Relaxed structures from a DFT study of the Ga vacancy at the As core of the 30° Shockley partial in GaAs (F-43m)

They can include metastable forms and reference structures, such as a clean host or a free molecule. Learned potentials proposed many of the starting structures, and made any amorphous part.

The defect in the dipole's cell (As288Ga287, charge -1), relaxed in r2SCAN:
575
Lattice="21.4436 -19.6645 0.9696 20.3312 19.6645 -0.8532 0 0 16.0337" pbc="T T T"
As 12.494 9.415 -0.37
Ga 28.722 10.232 -0.281
As 17.185 6.129 -0.19
As 24.145 6.122 -0.153
Ga 19.504 6.937 -0.155
Ga 26.452 6.939 -0.204
As 19.486 9.393 -0.167
As 26.425 9.39 -0.207
Ga 14.827 10.216 -0.24
Ga 21.803 10.208 -0.159
As 14.858 12.68 -0.21
Ga 17.234 3.673 -0.121
Ga 24.207 3.668 -0.099
As 21.811 12.663 -0.122
Ga 17.19 13.489 -0.135
Ga 24.124 13.484 -0.147
As 24.158 15.936 -0.073
Ga 22.007 0.396 0.048
As 17.259 15.946 -0.047
Ga 19.593 16.778 -0.019
As 19.704 -0.416 0.075
Ga 15.127 0.406 0.093
As 17.549 -3.681 0.226
Ga 26.857 -2.858 0.236
As 12.857 -0.397 0.215
Ga 12.953 -2.86 0.345
As 31.643 -3.582 0.393
Ga 10.726 -6.278 0.488
Ga 31.623 -6.066 0.491
As 10.742 -3.874 0.51
As 8.393 -7 0.603
Ga 6.129 -2.89 0.726
Ga 34 -2.806 0.858
As 6.213 -0.427 0.877
Ga 3.965 0.437 0.982
As 41.236 -0.422 1.101
Ga 38.946 0.413 1.163
As 4.239 2.883 1.201
As 34.165 -0.363 1.282
Ga 6.612 3.664 1.268
As 6.65 6.132 1.366
Ga 34.49 3.749 1.508
As 34.528 6.192 1.541
Ga 8.996 6.925 1.546
As 11.376 2.613 1.57
Ga 11.328 10.254 1.61
As 32.191 2.995 1.675
As 13.665 6.102 1.704
Ga 29.906 6.999 1.675
As 29.89 9.438 1.699
As 9.937 -0.456 1.79
Ga 13.621 3.615 1.768
Ga 27.673 3.678 1.849
As 27.618 6.135 1.791
Ga 15.989 6.924 1.797
As 15.991 9.391 1.778
As 22.962 9.392 1.841
Ga 18.317 10.205 1.834
Ga 25.273 10.213 1.806
As 25.278 12.666 1.838
As 18.412 2.852 1.906
As 25.375 2.855 1.909
Ga 20.724 3.665 1.918
As 20.671 6.12 1.858
Ga 22.984 6.936 1.851
As 18.34 12.666 1.872
Ga 20.662 13.486 1.892
As 23.209 -0.421 2.049
As 30.041 -0.407 1.953
Ga 25.51 0.401 2.008
As 20.72 15.943 1.977
Ga 23.042 16.774 1.959
As 16.234 -0.41 2.138
Ga 18.533 0.4 2.076
As 18.737 -16.787 2.211
Ga 21.052 -15.959 2.176
As 21.036 -3.685 2.196
Ga 16.377 -2.861 2.226
Ga 23.348 -2.872 2.194
As 21.113 -13.503 2.254
Ga 16.5 -12.666 2.317
Ga 23.436 -12.687 2.262
As 16.502 -10.216 2.343
As 23.453 -10.229 2.292
Ga 18.812 -9.402 2.297
Ga 25.78 -9.417 2.332
As 18.786 -6.95 2.283
As 25.768 -6.958 2.307
Ga 21.097 -6.137 2.262
As 28.05 -3.678 2.284
Ga 30.371 -2.82 2.32
Ga 14.148 -6.131 2.368
Ga 28.093 -6.135 2.376
As 14.088 -3.684 2.354
Ga 9.587 -2.842 2.423
Ga 32.169 0.654 2.378
As 30.45 -10.257 2.477
Ga 11.875 -9.431 2.474
As 11.859 -6.991 2.507
As 32.793 -6.931 2.531
Ga 7.253 -6.167 2.623
As 7.294 -3.723 2.675
Ga 7.691 0.343 2.729
Ga 35.135 -6.149 2.752
As 35.193 -3.688 2.841
Ga 37.551 -2.888 2.935
As 2.855 -0.425 2.974
Ga 0.57 0.42 3.036
As 37.795 -0.434 3.148
Ga 35.511 0.368 3.248
As 7.816 2.794 3.252
As 35.62 2.858 3.463
Ga 10.215 3.514 3.502
As 10.174 6.033 3.564
Ga 33.378 6.993 3.565
As 12.493 9.401 3.639
Ga 31.082 3.846 3.69
As 31.049 6.262 3.682
Ga 12.484 6.918 3.68
Ga 28.734 10.229 3.722
As 14.873 2.818 3.809
As 28.838 2.862 3.841
As 17.17 6.107 3.816
Ga 26.458 6.948 3.8
As 19.483 9.386 3.839
As 26.429 9.399 3.799
Ga 14.822 10.215 3.769
Ga 21.801 10.207 3.848
As 14.847 12.682 3.801
As 21.905 2.851 3.93
Ga 17.195 3.642 3.881
Ga 24.208 3.668 3.906
As 24.152 6.123 3.852
Ga 19.491 6.926 3.852
As 21.82 12.665 3.883
Ga 17.18 13.487 3.878
Ga 24.136 13.491 3.858
As 24.197 15.949 3.932
As 12.558 -0.447 4.03
Ga 22.042 0.399 4.042
Ga 28.909 0.38 3.978
As 17.239 15.946 3.972
Ga 19.57 16.775 3.993
As 19.748 -0.419 4.065
As 26.622 -0.422 4.056
Ga 14.887 0.349 4.086
As 22.196 -16.782 4.174
Ga 17.583 -15.962 4.233
Ga 24.531 -15.959 4.181
As 17.563 -3.686 4.225
As 24.527 -3.692 4.221
Ga 19.863 -2.87 4.19
As 17.643 -13.503 4.303
As 24.593 -13.501 4.268
Ga 19.955 -12.683 4.267
Ga 26.931 -12.694 4.326
As 19.967 -10.226 4.297
As 26.955 -10.228 4.349
Ga 22.284 -9.411 4.292
As 22.264 -6.956 4.275
Ga 17.624 -6.135 4.289
Ga 24.585 -6.146 4.296
Ga 26.844 -2.867 4.252
As 13.048 -10.237 4.444
Ga 15.348 -9.405 4.359
As 15.322 -6.96 4.352
As 29.299 -6.933 4.406
As 31.66 -3.581 4.398
Ga 12.945 -2.802 4.378
Ga 29.289 -9.409 4.455
Ga 10.668 -6.117 4.494
Ga 31.629 -6.066 4.497
As 10.642 -3.653 4.5
As 8.386 -6.99 4.61
Ga 6.19 -2.887 4.72
As 6.457 -0.429 4.791
Ga 34.041 -2.844 4.852
Ga 4.129 0.413 4.931
Ga 32.254 0.65 4.862
As 41.164 -0.423 5.127
Ga 38.876 0.416 5.204
As 4.266 2.871 5.198
Ga 6.627 3.659 5.244
As 34.381 -0.429 5.278
As 6.656 6.127 5.358
Ga 34.511 3.754 5.487
As 34.535 6.195 5.549
Ga 9.003 6.904 5.53
As 32.228 2.976 5.64
Ga 11.328 10.25 5.616
As 11.38 2.738 5.673
As 13.668 6.1 5.719
Ga 29.899 7.006 5.712
As 29.888 9.442 5.717
Ga 13.695 3.625 5.784
Ga 27.664 3.683 5.827
As 27.613 6.138 5.799
Ga 15.993 6.925 5.803
As 15.993 9.389 5.783
As 22.955 9.383 5.848
Ga 18.319 10.203 5.84
Ga 25.265 10.197 5.815
As 30.24 -0.35 5.947
As 18.413 2.849 5.902
As 25.368 2.854 5.917
Ga 20.725 3.662 5.92
As 20.669 6.117 5.862
Ga 22.982 6.93 5.855
As 25.259 12.646 5.851
As 18.344 12.663 5.875
Ga 20.665 13.486 5.894
Ga 23.045 16.782 5.949
As 16.262 -0.424 6.041
Ga 18.554 0.397 6.037
Ga 25.473 0.401 6.045
As 20.725 15.943 5.973
As 23.183 -0.424 6.074
As 18.722 -16.784 6.224
Ga 21.041 -15.956 6.187
As 21.033 -3.686 6.209
Ga 16.398 -2.868 6.226
Ga 23.343 -2.874 6.205
Ga 11.699 0.303 6.197
As 21.107 -13.499 6.264
Ga 16.506 -12.663 6.323
Ga 23.43 -12.679 6.269
As 23.453 -10.222 6.299
Ga 18.812 -9.402 6.308
Ga 25.781 -9.41 6.341
As 18.784 -6.951 6.296
As 25.775 -6.949 6.315
Ga 21.095 -6.138 6.274
As 14.121 -3.727 6.317
As 28.073 -3.658 6.288
Ga 30.399 -2.784 6.318
As 16.503 -10.215 6.356
Ga 11.874 -9.438 6.448
As 11.862 -7.001 6.442
Ga 14.161 -6.165 6.367
Ga 28.104 -6.122 6.382
As 30.455 -10.272 6.477
As 32.79 -6.934 6.541
Ga 7.23 -6.207 6.637
Ga 9.536 -3.005 6.619
As 7.233 -3.771 6.718
Ga 35.13 -6.149 6.772
As 35.178 -3.687 6.876
As 2.888 -0.416 6.907
Ga 7.375 0.412 6.936
Ga 37.53 -2.878 6.956
Ga 0.598 0.42 6.99
As 37.712 -0.416 7.203
As 9.55 -0.613 7.252
Ga 35.416 0.445 7.337
As 7.767 2.84 7.282
As 35.603 2.904 7.484
Ga 10.165 3.577 7.589
As 10.157 6.067 7.585
Ga 33.371 6.996 7.572
As 12.493 9.403 7.648
Ga 31.083 3.728 7.677
As 31.068 6.181 7.68
Ga 12.486 6.924 7.692
Ga 28.721 10.226 7.734
As 14.934 2.842 7.833
As 28.81 2.885 7.839
As 17.186 6.127 7.824
Ga 26.451 6.936 7.811
As 19.485 9.391 7.849
As 26.424 9.387 7.808
Ga 14.826 10.211 7.776
As 14.856 12.675 7.806
Ga 28.993 0.44 7.912
As 21.9 2.848 7.939
Ga 17.241 3.671 7.889
Ga 24.205 3.667 7.916
As 24.144 6.12 7.862
Ga 19.504 6.936 7.86
Ga 21.801 10.205 7.857
As 21.806 12.661 7.894
Ga 17.188 13.487 7.881
Ga 24.117 13.478 7.868
As 24.144 15.932 7.943
As 26.692 -0.409 8.032
As 17.257 15.944 7.969
Ga 19.59 16.778 7.996
As 19.708 -0.417 8.079
Ga 15.207 0.399 8.07
Ga 22.009 0.395 8.06
As 22.202 -16.784 8.171
Ga 17.583 -15.956 8.249
Ga 24.536 -15.96 8.176
As 17.558 -3.686 8.24
As 24.536 -3.684 8.227
Ga 19.859 -2.867 8.203
As 12.967 -0.465 8.175
As 17.64 -13.498 8.316
As 24.595 -13.503 8.265
Ga 19.953 -12.681 8.278
Ga 26.934 -12.702 8.325
As 19.969 -10.224 8.307
Ga 22.287 -9.408 8.302
As 22.27 -6.953 8.284
Ga 17.616 -6.138 8.301
Ga 24.59 -6.139 8.303
Ga 12.995 -2.918 8.329
Ga 26.856 -2.857 8.252
As 26.955 -10.234 8.353
Ga 15.339 -9.412 8.374
As 15.313 -6.965 8.371
As 29.296 -6.94 8.412
As 31.643 -3.584 8.409
As 13.028 -10.22 8.453
Ga 29.29 -9.419 8.455
Ga 10.733 -6.3 8.494
Ga 31.623 -6.068 8.507
As 10.759 -3.895 8.5
As 8.394 -7.007 8.617
Ga 6.111 -2.901 8.737
Ga 34.001 -2.807 8.875
As 6.153 -0.429 8.872
Ga 3.917 0.438 8.981
As 41.234 -0.423 9.115
Ga 38.944 0.412 9.178
As 4.228 2.883 9.217
As 34.167 -0.364 9.3
Ga 6.596 3.679 9.276
As 6.641 6.14 9.379
Ga 34.49 3.75 9.525
As 34.527 6.192 9.559
Ga 8.989 6.922 9.554
Ga 11.329 10.252 9.625
As 11.423 2.807 9.681
As 32.19 2.995 9.693
As 13.684 6.126 9.727
Ga 29.905 6.997 9.691
As 29.89 9.435 9.715
As 9.588 -0.626 9.782
Ga 13.738 3.664 9.798
As 27.618 6.134 9.807
Ga 16.009 6.94 9.814
As 15.998 9.4 9.795
Ga 25.269 10.203 9.822
As 18.423 2.854 9.921
As 25.374 2.855 9.925
Ga 20.733 3.667 9.933
Ga 27.672 3.678 9.866
As 20.673 6.121 9.874
Ga 22.985 6.934 9.867
As 22.959 9.388 9.858
Ga 18.322 10.211 9.851
As 18.341 12.669 9.888
As 25.265 12.653 9.853
Ga 20.662 13.487 9.909
As 30.041 -0.406 9.969
Ga 25.507 0.401 10.026
As 20.716 15.943 9.993
Ga 23.034 16.775 9.976
As 16.275 -0.415 10.138
As 23.206 -0.42 10.066
Ga 11.769 0.396 10.098
Ga 18.567 0.405 10.09
As 18.736 -16.787 10.227
Ga 21.05 -15.958 10.192
As 21.039 -3.684 10.216
Ga 16.404 -2.867 10.246
Ga 23.35 -2.871 10.212
As 21.111 -13.502 10.27
Ga 16.5 -12.667 10.337
Ga 23.434 -12.686 10.276
As 23.452 -10.229 10.306
Ga 18.812 -9.403 10.316
Ga 25.778 -9.416 10.346
As 18.787 -6.951 10.303
As 25.768 -6.957 10.322
Ga 21.099 -6.137 10.281
As 28.05 -3.678 10.298
Ga 30.371 -2.82 10.335
As 16.502 -10.217 10.366
Ga 14.156 -6.154 10.387
Ga 28.093 -6.135 10.388
As 14.115 -3.704 10.353
Ga 9.566 -3.01 10.432
Ga 32.17 0.653 10.395
As 30.451 -10.261 10.489
Ga 11.876 -9.438 10.49
As 11.862 -6.998 10.521
As 32.794 -6.933 10.547
Ga 7.238 -6.198 10.636
As 7.256 -3.756 10.69
Ga 35.136 -6.149 10.769
Ga 7.505 0.409 10.763
As 35.194 -3.69 10.858
Ga 37.552 -2.888 10.952
As 2.843 -0.425 10.993
Ga 0.562 0.419 11.053
As 37.799 -0.434 11.167
Ga 35.514 0.368 11.266
As 7.8 2.827 11.272
As 35.62 2.858 11.48
Ga 10.179 3.585 11.617
As 10.161 6.075 11.593
Ga 33.378 6.994 11.584
Ga 31.081 3.847 11.708
As 31.049 6.262 11.7
Ga 12.491 6.928 11.707
As 12.494 9.407 11.658
Ga 28.736 10.228 11.739
As 17.183 6.124 11.836
Ga 26.459 6.949 11.817
As 26.431 9.399 11.816
Ga 14.825 10.22 11.787
As 14.849 12.685 11.818
As 14.918 2.855 11.853
As 21.908 2.852 11.949
As 28.837 2.862 11.858
Ga 17.241 3.667 11.905
Ga 24.21 3.669 11.924
As 24.154 6.124 11.87
Ga 19.503 6.936 11.871
As 19.488 9.393 11.857
Ga 21.805 10.21 11.866
As 21.82 12.667 11.901
Ga 17.181 13.489 11.896
Ga 24.135 13.489 11.876
As 24.191 15.947 11.948
Ga 28.908 0.381 11.994
As 17.241 15.947 11.99
Ga 19.572 16.776 12.012
As 19.749 -0.417 12.093
As 26.622 -0.422 12.073
Ga 15.047 0.41 12.11
Ga 22.045 0.401 12.065
As 22.191 -16.783 12.19
Ga 24.523 -15.955 12.199
As 24.528 -3.692 12.239
Ga 19.871 -2.867 12.212
As 12.73 -0.421 12.226
Ga 17.583 -15.963 12.25
As 17.644 -13.504 12.322
As 24.589 -13.498 12.283
Ga 19.956 -12.684 12.284
Ga 26.923 -12.687 12.343
As 19.968 -10.227 12.315
Ga 22.286 -9.412 12.309
As 22.266 -6.957 12.293
Ga 17.627 -6.137 12.31
Ga 24.587 -6.146 12.313
As 17.57 -3.686 12.251
Ga 12.937 -2.87 12.342
Ga 26.846 -2.867 12.269
As 26.953 -10.223 12.363
Ga 15.347 -9.404 12.383
As 15.322 -6.953 12.381
As 29.298 -6.928 12.418
As 31.66 -3.579 12.414
As 13.048 -10.236 12.465
Ga 29.286 -9.402 12.464
Ga 10.675 -6.133 12.513
Ga 31.63 -6.064 12.512
As 10.638 -3.66 12.529
As 8.387 -6.992 12.626
Ga 6.182 -2.899 12.744
As 6.428 -0.436 12.838
Ga 34.042 -2.843 12.868
Ga 32.255 0.65 12.879
Ga 4.108 0.414 12.955
As 41.17 -0.424 13.152
Ga 38.88 0.415 13.224
As 4.257 2.874 13.215
As 34.381 -0.429 13.295
Ga 6.611 3.673 13.282
As 6.65 6.14 13.374
Ga 34.512 3.754 13.504
As 34.536 6.195 13.567
Ga 8.987 6.945 13.553
Ga 11.328 10.26 13.633
As 11.364 2.806 13.72
As 32.228 2.976 13.657
As 13.671 6.112 13.742
Ga 29.901 7.009 13.73
As 29.889 9.446 13.737
Ga 13.704 3.639 13.825
Ga 27.665 3.684 13.845
As 27.614 6.14 13.817
Ga 15.998 6.932 13.824
As 15.996 9.395 13.801
Ga 25.268 10.201 13.832
As 18.425 2.856 13.931
As 25.369 2.855 13.935
Ga 20.735 3.667 13.942
As 20.674 6.121 13.882
Ga 22.986 6.934 13.873
As 22.959 9.387 13.866
Ga 18.322 10.207 13.858
As 25.263 12.65 13.868
As 18.346 12.666 13.893
Ga 20.668 13.488 13.913
As 30.24 -0.35 13.963
As 20.73 15.945 13.992
Ga 23.051 16.783 13.972
As 16.262 -0.416 14.104
As 23.184 -0.423 14.096
Ga 18.561 0.406 14.074
Ga 25.474 0.401 14.064
As 18.723 -16.786 14.241
Ga 21.041 -15.957 14.206
As 21.035 -3.687 14.23
Ga 16.394 -2.865 14.244
Ga 23.345 -2.874 14.224
As 21.108 -13.501 14.282
Ga 16.506 -12.663 14.341
Ga 23.431 -12.68 14.29
As 23.454 -10.223 14.317
Ga 18.814 -9.402 14.326
As 18.786 -6.951 14.316
As 25.777 -6.949 14.332
Ga 21.098 -6.139 14.292
As 14.099 -3.678 14.344
As 28.074 -3.658 14.304
Ga 30.4 -2.784 14.334
Ga 11.6 0.401 14.298
As 16.504 -10.214 14.376
Ga 25.782 -9.41 14.359
Ga 14.151 -6.137 14.389
Ga 28.105 -6.121 14.398
As 30.449 -10.244 14.492
Ga 11.875 -9.432 14.469
As 11.86 -6.991 14.471
As 32.791 -6.927 14.558
Ga 7.235 -6.203 14.655
As 7.241 -3.768 14.735
Ga 9.54 -2.98 14.657
Ga 35.131 -6.146 14.789
As 35.179 -3.685 14.894
As 2.904 -0.416 14.945
Ga 37.532 -2.877 14.974
Ga 0.61 0.419 15.017
Ga 7.391 0.438 14.963
As 37.714 -0.416 15.222
As 9.541 -0.602 15.287
As 7.785 2.866 15.293
Ga 35.417 0.445 15.354
As 35.604 2.904 15.501
As 10.147 6.116 15.588
Ga 33.371 6.998 15.589
Ga 10.186 3.64 15.689
Ga 31.083 3.73 15.693
As 31.069 6.183 15.698
Ga 12.481 6.937 15.716
Ga 28.995 0.441 15.928
As 14.925 2.852 15.867
As 28.811 2.886 15.856
As 26.695 -0.41 16.05
As 21.902 2.85 15.961
As 22.203 -16.784 16.19
Ga 24.537 -15.961 16.2
As 24.538 -3.685 16.245
Ga 19.852 -2.867 16.219
Ga 17.584 -15.957 16.266
As 17.642 -13.5 16.332
As 24.597 -13.503 16.286
Ga 19.955 -12.682 16.296
As 19.971 -10.225 16.324
Ga 22.289 -9.409 16.32
As 22.272 -6.954 16.301
Ga 17.613 -6.133 16.316
Ga 24.592 -6.14 16.32
Ga 26.936 -12.702 16.352
As 26.955 -10.234 16.373
Ga 15.336 -9.401 16.387
As 15.306 -6.95 16.387
As 29.295 -6.934 16.432
As 13.028 -10.217 16.472
Ga 29.287 -9.411 16.478
